Relaxed surfaces of Y2Cu2Sn (P4/mbm)

Miller indices refer to the conventional cell with roughly a = 7.5 Å, c = 3.7 Å. A slab's termination, or an adsorbate's site, needn't be the most stable one. Unless it was free, the lattice is the bulk crystal's, which may come from another functional.

A (201) slab with H added as an adsorbate (16 Cu, 1 H, 8 Sn and 16 Y atoms), relaxed in RPBE with the first 20 atoms held:
41
Lattice="7.5342 0 0 0 10.8075 0 0 0 24.6951" pbc="T T F"
Cu 4.76 3.336 6.535
Cu 6.541 8.74 6.535
Y 5.037 0.398 6.833
Y 6.265 5.802 6.833
Sn 7.514 2.652 6.956
Sn 3.787 8.056 6.956
Cu 2.75 2.191 7.439
Cu 1.017 7.595 7.439
Y 2.394 5.051 7.489
Y 1.373 10.455 7.489
Cu 6.673 0.773 9.105
Cu 4.628 6.177 9.105
Y 4.96 3.181 9.345
Y 6.341 8.585 9.345
Sn 3.812 0.035 9.785
Sn 7.49 5.438 9.785
Y 1.328 2.421 10.145
Y 2.439 7.825 10.145
Cu 2.851 4.931 10.417
Cu 0.917 10.335 10.417
Cu 6.616 3.527 11.751
Cu 4.686 8.94 11.785
Y 6.203 0.642 12.043
Y 5.095 6.049 12.08
Sn 3.735 3.021 12.406
Sn 0.025 8.42 12.405
Y 1.188 5.275 12.832
Y 2.553 10.685 12.837
Cu 0.864 2.31 13.098
Cu 2.895 7.698 13.099
Cu 4.767 0.883 14.703
Y 6.173 3.449 14.668
Y 5.119 8.853 14.74
Cu 6.472 6.297 14.904
Sn 0.021 0.473 15.203
Sn 3.703 5.817 15.227
Y 2.511 2.651 15.37
Y 1.205 8.052 15.367
Cu 1.01 5.085 15.616
Cu 2.753 10.513 15.634
H 6.621 7.715 15.896

A (201) slab with H added as an adsorbate (16 Cu, 1 H, 8 Sn and 16 Y atoms), relaxed in RPBE with the first 20 atoms held:
41
Lattice="7.5342 0 0 0 10.8075 0 0 0 24.6951" pbc="T T F"
Cu 4.76 3.336 6.535
Cu 6.541 8.74 6.535
Y 5.037 0.398 6.833
Y 6.265 5.802 6.833
Sn 7.514 2.652 6.956
Sn 3.787 8.056 6.956
Cu 2.75 2.191 7.439
Cu 1.017 7.595 7.439
Y 2.394 5.051 7.489
Y 1.373 10.455 7.489
Cu 6.673 0.773 9.105
Cu 4.628 6.177 9.105
Y 4.96 3.181 9.345
Y 6.341 8.585 9.345
Sn 3.812 0.035 9.785
Sn 7.49 5.438 9.785
Y 1.328 2.421 10.145
Y 2.439 7.825 10.145
Cu 2.851 4.931 10.417
Cu 0.917 10.335 10.417
Cu 6.604 3.52 11.753
Cu 4.688 8.929 11.782
Y 6.192 0.626 12.045
Y 5.111 6.049 12.116
Sn 3.721 3.015 12.396
Sn 0.03 8.419 12.399
Y 1.197 5.244 12.824
Y 2.558 10.682 12.836
Cu 0.85 2.261 13.054
Cu 2.889 7.67 13.068
Cu 4.743 0.903 14.732
Y 6.143 3.402 14.657
Y 5.092 8.864 14.718
Cu 6.467 6.317 14.858
Sn 7.527 0.442 15.245
Y 2.422 2.75 15.343
Sn 3.691 5.871 15.264
Y 1.252 8.14 15.345
Cu 0.957 5.23 15.72
Cu 2.739 10.613 15.661
H 7.418 6.621 16.29

A (201) slab with CO added as an adsorbate (1 C, 16 Cu, 1 O, 8 Sn and 16 Y atoms), relaxed in RPBE with the first 20 atoms held:
42
Lattice="7.5342 0 0 0 10.8075 0 0 0 24.6951" pbc="T T F"
Cu 4.76 3.336 6.535
Cu 6.541 8.74 6.535
Y 5.037 0.398 6.833
Y 6.265 5.802 6.833
Sn 7.514 2.652 6.956
Sn 3.787 8.056 6.956
Cu 2.75 2.191 7.439
Cu 1.017 7.595 7.439
Y 2.394 5.051 7.489
Y 1.373 10.455 7.489
Cu 6.673 0.773 9.105
Cu 4.628 6.177 9.105
Y 4.96 3.181 9.345
Y 6.341 8.585 9.345
Sn 3.812 0.035 9.785
Sn 7.49 5.438 9.785
Y 1.328 2.421 10.145
Y 2.439 7.825 10.145
Cu 2.851 4.931 10.417
Cu 0.917 10.335 10.417
Cu 6.605 3.491 11.786
Cu 4.683 8.89 11.827
Y 6.187 0.606 12.028
Y 5.117 6.042 12.014
Sn 3.716 3.003 12.436
Sn 0.021 8.404 12.517
Y 1.17 5.227 12.816
Y 2.547 10.612 12.808
Cu 0.868 2.24 13.1
Cu 2.867 7.618 13.091
Cu 4.775 0.737 14.69
Y 6.169 3.267 14.691
Cu 6.478 6.114 14.683
Y 4.985 8.67 14.899
Sn 3.729 5.496 15.024
Sn 0.03 0.169 15.093
Y 2.522 2.444 15.406
Cu 0.952 4.865 15.561
Y 1.214 7.835 15.559
Cu 2.767 10.336 15.607
C 3.381 8.599 16.608
O 2.503 8.283 17.447

A (201) slab with CO added as an adsorbate (1 C, 16 Cu, 1 O, 8 Sn and 16 Y atoms), relaxed in RPBE with the first 20 atoms held:
42
Lattice="7.5342 0 0 0 10.8075 0 0 0 24.6951" pbc="T T F"
Cu 4.76 3.336 6.535
Cu 6.541 8.74 6.535
Y 5.037 0.398 6.833
Y 6.265 5.802 6.833
Sn 7.514 2.652 6.956
Sn 3.787 8.056 6.956
Cu 2.75 2.191 7.439
Cu 1.017 7.595 7.439
Y 2.394 5.051 7.489
Y 1.373 10.455 7.489
Cu 6.673 0.773 9.105
Cu 4.628 6.177 9.105
Y 4.96 3.181 9.345
Y 6.341 8.585 9.345
Sn 3.812 0.035 9.785
Sn 7.49 5.438 9.785
Y 1.328 2.421 10.145
Y 2.439 7.825 10.145
Cu 2.851 4.931 10.417
Cu 0.917 10.335 10.417
Cu 6.628 3.507 11.798
Cu 4.691 8.914 11.766
Y 6.195 0.633 12.025
Y 5.099 6.02 12.01
Sn 0.046 8.379 12.412
Sn 3.711 3.012 12.478
Y 2.591 10.644 12.834
Y 1.204 5.23 12.865
Cu 0.889 2.238 13.121
Cu 2.911 7.647 13.071
Cu 4.829 0.784 14.737
Y 6.205 3.353 14.716
Cu 6.588 6.194 14.662
Y 5.155 8.728 14.671
Sn 0.043 0.239 15.124
Sn 3.76 5.681 15.106
Y 1.291 7.941 15.376
Y 2.548 2.499 15.533
Cu 2.832 10.367 15.616
Cu 0.983 4.994 15.744
C 1.354 4.085 17.319
O 1.932 3.162 17.84

A (201) slab (16 Cu, 8 Sn and 16 Y atoms), relaxed in RPBE with the first 20 atoms held:
40
Lattice="7.5342 0 0 0 10.8075 0 0 0 24.6951" pbc="T T F"
Cu 4.76 3.336 6.535
Cu 6.541 8.74 6.535
Y 5.037 0.398 6.833
Y 6.265 5.802 6.833
Sn 7.514 2.652 6.956
Sn 3.787 8.056 6.956
Cu 2.75 2.191 7.439
Cu 1.017 7.595 7.439
Y 2.394 5.051 7.489
Y 1.373 10.455 7.489
Cu 6.673 0.773 9.105
Cu 4.628 6.177 9.105
Y 4.96 3.181 9.345
Y 6.341 8.585 9.345
Sn 3.812 0.035 9.785
Sn 7.49 5.438 9.785
Y 1.328 2.421 10.145
Y 2.439 7.825 10.145
Cu 2.851 4.931 10.417
Cu 0.917 10.335 10.417
Cu 6.616 3.533 11.776
Cu 4.688 8.938 11.778
Y 5.097 6.044 12.05
Y 6.206 0.641 12.05
Sn 3.728 3.024 12.4
Sn 0.042 8.427 12.399
Y 1.19 5.282 12.844
Y 2.578 10.687 12.845
Cu 0.864 2.287 13.086
Cu 2.905 7.691 13.087
Y 6.157 3.411 14.699
Y 5.147 8.817 14.701
Cu 4.792 0.865 14.754
Cu 6.51 6.27 14.759
Sn 0.027 0.418 15.237
Sn 3.738 5.815 15.231
Y 2.506 2.66 15.357
Y 1.258 8.067 15.352
Cu 0.986 5.121 15.649
Cu 2.782 10.524 15.652
